Relaxed surfaces of Fe13Zn3 (Pm-3m)

Miller indices refer to the conventional cell with roughly a = 5.8 Å. A slab's termination, or an adsorbate's site, needn't be the most stable one. Unless it was free, the lattice is the bulk crystal's, which may come from another functional.

A (110) slab (39 Fe and 9 Zn atoms, net moment 103.6 μB), relaxed in r2SCAN with the first 16 atoms held:
48
Lattice="5.7675 0 0 0 8.1564 0 0 0 24.3696" pbc="T T F"
Fe 1.418 4.078 11.148
Fe 4.35 4.078 11.148
Fe 1.418 0 11.216
Fe 4.35 0 11.216
Fe 0 2.039 11.182
Zn 2.884 2.039 11.182
Fe 0 6.117 11.182
Zn 2.884 6.117 11.182
Fe 0 0 13.221
Fe 2.884 0 13.221
Fe 1.418 2.005 13.221
Fe 4.35 2.005 13.221
Zn 0 4.078 13.221
Fe 2.884 4.078 13.221
Fe 1.418 6.151 13.221
Fe 4.35 6.151 13.221
Zn 2.884 2.066 7.032
Zn 2.884 6.09 7.032
Fe 0 1.996 7.147
Fe 0 6.16 7.147
Fe 1.463 0 7.155
Fe 4.305 0 7.155
Fe 1.344 4.078 7.191
Fe 4.423 4.078 7.191
Fe 2.884 0 9.148
Fe 1.423 2.065 9.124
Fe 4.345 2.065 9.124
Fe 2.884 4.078 9.113
Fe 1.423 6.092 9.124
Fe 4.345 6.092 9.124
Zn 0 0 9.189
Fe 0 4.078 9.165
Zn 2.884 2.045 15.225
Zn 2.884 6.112 15.225
Fe 1.428 0 15.251
Fe 4.34 0 15.251
Fe 0 2.041 15.293
Fe 1.42 4.078 15.292
Fe 4.347 4.078 15.292
Fe 0 6.116 15.293
Fe 2.884 0 17.211
Fe 2.884 4.078 17.223
Fe 1.446 2.081 17.299
Fe 4.321 2.081 17.299
Fe 0 4.078 17.284
Fe 1.446 6.075 17.299
Fe 4.321 6.075 17.299
Zn 0 0 17.352

A (100) slab (26 Fe and 6 Zn atoms, net moment 69.2 μB), relaxed in r2SCAN with the first 16 atoms held:
32
Lattice="5.7675 0 0 0 5.7675 0 0 0 24.209" pbc="T T F"
Fe 1.418 1.418 9.906
Fe 4.35 1.418 9.906
Fe 1.418 4.35 9.906
Fe 4.35 4.35 9.906
Fe 0 0 11.372
Zn 2.884 0 11.372
Zn 0 2.884 11.372
Fe 2.884 2.884 11.372
Fe 1.418 1.418 12.837
Fe 4.35 1.418 12.837
Fe 1.418 4.35 12.837
Fe 4.35 4.35 12.837
Fe 0 0 14.255
Fe 2.884 0 14.255
Fe 0 2.884 14.255
Zn 2.884 2.884 14.255
Fe 1.35 1.35 7.081
Fe 4.418 1.35 7.081
Fe 1.35 4.418 7.081
Fe 4.418 4.418 7.081
Zn 2.884 2.884 8.434
Fe 0 0 8.501
Fe 2.884 0 8.458
Fe 0 2.884 8.458
Fe 1.423 1.423 15.702
Fe 4.344 1.423 15.702
Fe 1.423 4.344 15.702
Fe 4.344 4.344 15.702
Fe 2.884 2.884 17.03
Fe 0 0 17.068
Zn 2.884 0 17.145
Zn 0 2.884 17.145

A (211) slab (65 Fe and 15 Zn atoms, net moment 174.6 μB), relaxed in r2SCAN with the first 24 atoms held:
80
Lattice="8.1564 0 0 0 9.9896 0 0 0 25.8735" pbc="T T F"
Fe 4.078 0.874 11.74
Zn 0 3.33 11.74
Fe 4.078 3.33 11.74
Fe 0 5.841 11.7
Fe 4.078 5.786 11.74
Fe 0 8.325 11.74
Fe 4.078 8.325 11.74
Fe 0 0.819 11.779
Fe 2.039 1.665 12.917
Fe 6.117 1.665 12.917
Fe 2.073 4.148 12.897
Fe 6.083 4.148 12.897
Zn 2.039 6.66 12.917
Zn 6.117 6.66 12.917
Fe 2.005 9.171 12.937
Fe 6.151 9.171 12.937
Fe 0 0 14.094
Zn 4.078 0 14.094
Fe 0 2.456 14.094
Fe 4.078 2.511 14.055
Fe 0 4.995 14.094
Fe 4.078 4.995 14.094
Fe 0 7.534 14.094
Fe 4.078 7.478 14.134
Fe 0 7.555 7.302
Fe 2.011 0.699 8.218
Fe 6.145 0.699 8.218
Zn 2.023 3.222 8.256
Zn 6.134 3.222 8.256
Fe 1.859 5.77 8.277
Fe 6.297 5.77 8.277
Fe 2.121 8.242 8.315
Fe 6.035 8.242 8.315
Fe 0 9.215 9.2
Fe 4.078 1.707 9.301
Fe 0 4.238 9.315
Fe 4.078 4.209 9.313
Zn 4.078 6.721 9.258
Fe 0 1.693 9.411
Fe 0 6.7 9.446
Fe 4.078 9.287 9.394
Fe 2.043 4.986 10.541
Fe 6.113 4.986 10.541
Fe 2.089 2.478 10.59
Fe 6.067 2.478 10.59
Fe 2.038 7.467 10.561
Fe 6.118 7.467 10.561
Zn 2.004 9.954 10.607
Zn 6.153 9.954 10.607
Fe 2.028 0.799 15.309
Fe 6.128 0.799 15.309
Zn 2.035 3.314 15.269
Zn 6.121 3.314 15.269
Fe 2.07 5.826 15.283
Fe 6.086 5.826 15.283
Fe 2.031 8.307 15.27
Fe 6.126 8.307 15.27
Fe 0 1.712 16.421
Fe 4.078 4.189 16.446
Fe 4.078 6.635 16.436
Zn 0 6.703 16.398
Fe 4.078 9.099 16.419
Fe 0 9.213 16.44
Fe 4.078 1.643 16.504
Fe 0 4.199 16.462
Fe 1.983 2.448 17.669
Fe 6.174 2.448 17.669
Fe 2.022 4.938 17.656
Fe 6.134 4.938 17.656
Fe 2.076 7.389 17.654
Fe 6.081 7.389 17.654
Zn 2.123 9.916 17.755
Zn 6.034 9.916 17.755
Fe 0 0.978 18.638
Fe 0 8.38 18.642
Fe 4.078 8.354 18.636
Zn 4.078 3.345 18.702
Fe 0 3.439 18.731
Fe 4.078 5.937 18.716
Fe 0 5.919 18.772

A (210) slab (52 Fe and 12 Zn atoms, net moment 139.8 μB), relaxed in r2SCAN with the first 28 atoms held:
64
Lattice="5.7675 0 0 0 12.8965 0 0 0 24.4141" pbc="T T F"
Zn 0 1.29 10.262
Fe 2.884 1.29 10.262
Fe 0 7.738 10.262
Zn 2.884 7.738 10.262
Fe 1.418 3.256 10.917
Fe 4.35 3.256 10.917
Fe 1.418 9.683 10.874
Fe 4.35 9.683 10.874
Fe 0 5.159 11.551
Fe 2.884 5.159 11.551
Fe 0 11.607 11.551
Zn 2.884 11.607 11.551
Fe 1.418 0.634 12.229
Fe 4.35 0.634 12.229
Fe 1.418 7.061 12.186
Fe 4.35 7.061 12.186
Fe 0 2.579 12.841
Zn 2.884 2.579 12.841
Zn 0 9.028 12.841
Fe 2.884 9.028 12.841
Fe 1.418 4.525 13.454
Fe 4.35 4.525 13.454
Fe 1.418 10.994 13.497
Fe 4.35 10.994 13.497
Fe 0 0 14.131
Fe 2.884 0 14.131
Fe 0 6.448 14.131
Zn 2.884 6.448 14.131
Fe 1.376 10.849 7.205
Fe 4.392 10.849 7.205
Zn 2.884 12.87 7.577
Zn 0 6.392 7.723
Fe 0 12.842 7.708
Fe 2.884 6.405 7.829
Fe 1.455 1.9 8.348
Fe 4.312 1.9 8.348
Fe 1.439 8.383 8.281
Fe 4.328 8.383 8.281
Fe 0 3.863 8.939
Zn 2.884 3.897 8.869
Fe 0 10.271 9.001
Fe 2.884 10.285 8.979
Fe 1.426 5.776 9.637
Fe 4.341 5.776 9.637
Fe 1.426 12.22 9.592
Fe 4.341 12.22 9.592
Fe 1.427 1.931 14.773
Fe 4.34 1.931 14.773
Fe 1.434 8.391 14.784
Fe 4.334 8.391 14.784
Fe 2.884 3.878 15.374
Fe 0 10.325 15.424
Zn 2.884 10.393 15.381
Zn 0 3.868 15.502
Fe 1.431 5.882 16.091
Fe 4.336 5.882 16.091
Fe 1.368 12.308 16.081
Fe 4.4 12.308 16.081
Fe 0 1.383 16.598
Fe 2.884 7.834 16.64
Zn 2.884 1.365 16.684
Fe 0 7.807 16.685
Fe 1.407 9.704 17.269
Fe 4.361 9.704 17.269

A (210) slab (52 Fe and 12 Zn atoms, net moment 139.9 μB), relaxed in r2SCAN with the first 26 atoms held:
64
Lattice="5.7675 0 0 0 12.8965 0 0 0 25.0912" pbc="T T F"
Fe 1.418 12.219 10.917
Fe 4.35 12.219 10.917
Fe 1.418 5.793 10.96
Fe 4.35 5.793 10.96
Zn 0 1.29 11.573
Fe 2.884 1.29 11.573
Fe 0 7.738 11.573
Zn 2.884 7.738 11.573
Fe 1.418 3.256 12.229
Fe 4.35 3.256 12.229
Fe 1.418 9.683 12.186
Fe 4.35 9.683 12.186
Fe 0 5.159 12.863
Fe 2.884 5.159 12.863
Fe 0 11.607 12.863
Zn 2.884 11.607 12.863
Fe 1.418 0.634 13.54
Fe 4.35 0.634 13.54
Fe 1.418 7.061 13.497
Fe 4.35 7.061 13.497
Fe 0 2.579 14.152
Zn 2.884 2.579 14.152
Zn 0 9.028 14.152
Fe 2.884 9.028 14.152
Fe 1.418 4.525 14.765
Fe 4.35 4.525 14.765
Fe 1.402 0.615 7.143
Fe 4.366 0.615 7.143
Fe 0 2.515 7.728
Fe 2.884 2.469 7.774
Fe 1.455 4.439 8.322
Fe 4.313 4.439 8.322
Fe 1.366 10.866 8.403
Fe 4.402 10.866 8.403
Zn 0 6.443 8.947
Fe 0 12.848 8.982
Zn 2.884 12.822 9.023
Fe 2.884 6.406 9.08
Fe 1.432 1.916 9.626
Fe 4.336 1.916 9.626
Fe 1.432 8.442 9.594
Fe 4.336 8.442 9.594
Fe 0 3.863 10.243
Zn 2.884 3.853 10.315
Fe 0 10.301 10.28
Fe 2.884 10.312 10.257
Fe 1.423 10.989 14.822
Fe 4.344 10.989 14.822
Fe 0 0.033 15.408
Fe 2.884 0.015 15.443
Fe 0 6.428 15.476
Zn 2.884 6.391 15.539
Fe 1.428 1.965 16.083
Fe 4.34 1.965 16.083
Fe 1.458 8.393 16.068
Fe 4.309 8.393 16.068
Fe 2.884 3.866 16.612
Zn 0 3.92 16.721
Fe 0 10.303 16.658
Zn 2.884 10.357 16.799
Fe 1.337 12.342 17.295
Fe 4.431 12.342 17.295
Fe 0 1.418 17.883
Zn 2.884 1.361 17.975

A (211) slab (65 Fe and 15 Zn atoms, net moment 174.9 μB), relaxed in r2SCAN with the first 32 atoms held:
80
Lattice="8.1564 0 0 0 9.9896 0 0 0 24.7945" pbc="T T F"
Fe 2.039 1.665 10.641
Fe 6.117 1.665 10.641
Fe 2.005 4.148 10.621
Fe 6.151 4.148 10.621
Zn 2.039 6.66 10.641
Zn 6.117 6.66 10.641
Fe 2.073 9.171 10.661
Fe 6.083 9.171 10.661
Zn 0 0 11.818
Fe 4.078 0 11.818
Fe 0 2.511 11.779
Fe 4.078 2.456 11.818
Fe 0 4.995 11.818
Fe 4.078 4.995 11.818
Fe 4.078 7.534 11.818
Fe 0 7.478 11.858
Fe 2.073 0.819 12.976
Fe 6.083 0.819 12.976
Zn 2.039 3.33 12.996
Zn 6.117 3.33 12.996
Fe 2.005 5.841 13.015
Fe 6.151 5.841 13.015
Fe 2.039 8.325 12.996
Fe 6.117 8.325 12.996
Fe 4.078 9.171 14.134
Fe 0 1.665 14.173
Fe 4.078 1.665 14.173
Fe 4.078 4.148 14.212
Fe 0 4.204 14.173
Fe 0 6.66 14.173
Zn 4.078 6.66 14.173
Fe 0 9.115 14.173
Fe 4.078 4.059 7.119
Zn 0 6.498 7.133
Fe 0 1.588 7.218
Fe 0 3.986 7.209
Fe 4.078 6.535 7.214
Fe 4.078 8.965 7.223
Fe 4.078 1.61 7.275
Fe 0 8.976 7.292
Zn 2.049 0.097 8.175
Zn 6.107 0.097 8.175
Fe 2.055 5.033 8.244
Fe 6.101 5.033 8.244
Fe 2.019 7.549 8.214
Fe 6.138 7.549 8.214
Fe 2.009 2.595 8.264
Fe 6.147 2.595 8.264
Fe 4.078 5.805 9.446
Fe 0 0.839 9.456
Fe 4.078 0.794 9.492
Fe 0 3.326 9.474
Zn 4.078 3.301 9.509
Fe 0 5.756 9.472
Fe 0 8.299 9.532
Fe 4.078 8.293 9.465
Zn 2.051 0.039 15.294
Zn 6.106 0.039 15.294
Fe 2.036 5.013 15.348
Fe 6.12 5.013 15.348
Fe 1.985 7.515 15.313
Fe 6.171 7.515 15.313
Fe 2.054 2.534 15.375
Fe 6.102 2.534 15.375
Fe 4.078 3.266 16.532
Fe 4.078 8.31 16.495
Fe 0 0.732 16.56
Fe 4.078 0.785 16.612
Fe 4.078 5.714 16.601
Fe 0 5.769 16.624
Fe 0 8.295 16.602
Zn 0 3.242 16.659
Fe 2.025 1.726 17.591
Fe 6.131 1.726 17.591
Fe 2.116 4.292 17.584
Fe 6.04 4.292 17.584
Zn 2.07 6.797 17.647
Zn 6.086 6.797 17.647
Fe 2.083 9.292 17.667
Fe 6.073 9.292 17.667

A (211) slab (65 Fe and 15 Zn atoms, net moment 174.4 μB), relaxed in r2SCAN:
80
Lattice="8.1564 0 0 0 9.9896 0 0 0 25.9521" pbc="T T F"
Fe 6.147 2.338 7.245
Fe 6.09 4.892 7.243
Fe 6.147 7.323 7.183
Zn 6.141 9.825 7.154
Fe 0.052 0.847 8.241
Zn 3.992 3.317 8.201
Fe 4.024 0.782 8.27
Fe 0.005 3.314 8.293
Fe 4.069 5.82 8.287
Fe 8.115 5.782 8.266
Fe 4.167 8.301 8.301
Fe 8.105 8.303 8.356
Zn 2.02 6.822 9.288
Fe 2.043 1.782 9.415
Fe 6.119 4.094 9.424
Fe 2.015 4.276 9.382
Fe 2.118 9.344 9.358
Fe 6.139 1.6 9.454
Fe 6.102 9.121 9.505
Zn 6.102 6.611 9.556
Fe 4.087 0.014 10.62
Fe 0.019 2.501 10.588
Fe 4.073 2.458 10.603
Fe 4.08 5 10.623
Fe 8.141 4.994 10.6
Fe 4.037 7.538 10.619
Zn 0.016 9.982 10.634
Fe 0.009 7.477 10.66
Fe 2.078 0.838 11.782
Fe 6.098 0.807 11.807
Zn 6.117 3.315 11.787
Zn 2.044 3.359 11.785
Fe 1.997 5.872 11.764
Fe 6.111 8.308 11.799
Fe 2.033 8.354 11.794
Fe 6.147 5.82 11.862
Fe 4.078 9.171 12.935
Fe 0.007 1.665 12.976
Fe 4.082 1.665 12.976
Fe 4.078 4.148 13.017
Fe 0 4.203 12.97
Fe 0.015 6.66 12.976
Zn 4.05 6.66 12.976
Fe 0 9.116 12.982
Fe 6.098 2.523 14.145
Fe 6.147 7.499 14.09
Zn 6.117 0.014 14.165
Fe 2.078 2.492 14.17
Fe 2.033 4.965 14.158
Fe 6.111 5.012 14.153
Fe 1.997 7.447 14.188
Zn 2.044 9.961 14.167
Fe 4.073 0.872 15.349
Zn 0.016 3.337 15.318
Fe 4.087 3.316 15.332
Fe 0.009 5.842 15.292
Fe 4.037 5.782 15.333
Fe 4.08 8.32 15.329
Fe 0.019 0.828 15.364
Fe 8.141 8.325 15.352
Fe 6.102 4.198 16.448
Zn 6.102 6.708 16.396
Fe 2.043 1.548 16.537
Fe 6.139 1.73 16.498
Fe 6.119 9.225 16.528
Fe 2.118 3.976 16.594
Fe 2.015 9.044 16.57
Zn 2.02 6.497 16.664
Fe 8.105 5.017 17.596
Fe 0.005 0.016 17.659
Fe 0.052 2.483 17.712
Fe 4.024 2.548 17.683
Fe 4.167 5.018 17.651
Fe 4.069 7.499 17.665
Fe 8.115 7.537 17.686
Zn 3.992 0.013 17.752
Fe 6.147 0.992 18.707
Fe 6.09 8.428 18.71
Zn 6.141 3.494 18.798
Fe 6.147 5.997 18.769

A (111) slab (52 Fe and 12 Zn atoms, net moment 139.6 μB), relaxed in r2SCAN with the first 20 atoms held:
64
Lattice="8.1564 0 0 4.0782 7.0637 0 0 0 27.4038" pbc="T T F"
Fe 0 0 11.981
Fe 6.151 3.551 12.037
Fe 10.162 3.551 12.037
Fe 8.156 7.024 12.037
Zn 2.039 1.177 12.856
Zn 6.117 1.177 12.856
Zn 4.078 4.709 12.856
Fe 8.156 4.709 12.856
Fe 4.078 2.355 13.73
Fe 8.156 2.394 13.674
Fe 6.151 5.867 13.674
Fe 10.162 5.867 13.674
Fe 0 0 14.52
Fe 4.078 0 14.52
Fe 2.039 3.532 14.52
Fe 6.117 3.532 14.52
Fe 8.156 4.709 15.311
Fe 2.073 1.197 15.367
Fe 6.083 1.197 15.367
Fe 4.078 4.67 15.367
Fe 0 0 7.225
Fe 2.023 1.168 7.951
Fe 6.134 1.168 7.951
Fe 4.078 4.728 7.951
Fe 8.156 4.709 8.021
Fe 8.156 2.247 8.71
Fe 6.024 5.94 8.71
Fe 10.289 5.94 8.71
Fe 4.078 2.355 9.001
Zn 6.174 3.564 9.377
Zn 10.139 3.564 9.377
Zn 8.156 6.998 9.377
Fe 0 0 9.59
Fe 2.063 1.191 10.352
Fe 6.093 1.191 10.352
Fe 4.078 4.681 10.352
Fe 8.156 4.709 10.392
Fe 8.156 2.35 11.182
Fe 6.113 5.889 11.182
Fe 10.2 5.889 11.182
Fe 4.078 2.355 11.301
Fe 4.078 2.355 16.239
Zn 8.156 2.359 16.188
Zn 6.122 5.884 16.188
Zn 10.191 5.884 16.188
Fe 0 0 17.005
Fe 4.078 0.018 17.018
Fe 2.055 3.523 17.018
Fe 6.102 3.523 17.018
Fe 2.047 1.182 17.839
Fe 6.109 1.182 17.839
Fe 4.078 4.7 17.839
Fe 8.156 4.709 17.897
Fe 8.156 2.26 18.743
Fe 6.035 5.934 18.743
Fe 10.278 5.934 18.743
Fe 4.078 2.355 18.931
Fe 0 0 19.479
Zn 6.246 3.606 19.524
Zn 10.067 3.606 19.524
Zn 8.156 6.916 19.524
Fe 2.03 1.172 20.181
Fe 6.127 1.172 20.181
Fe 4.078 4.72 20.181
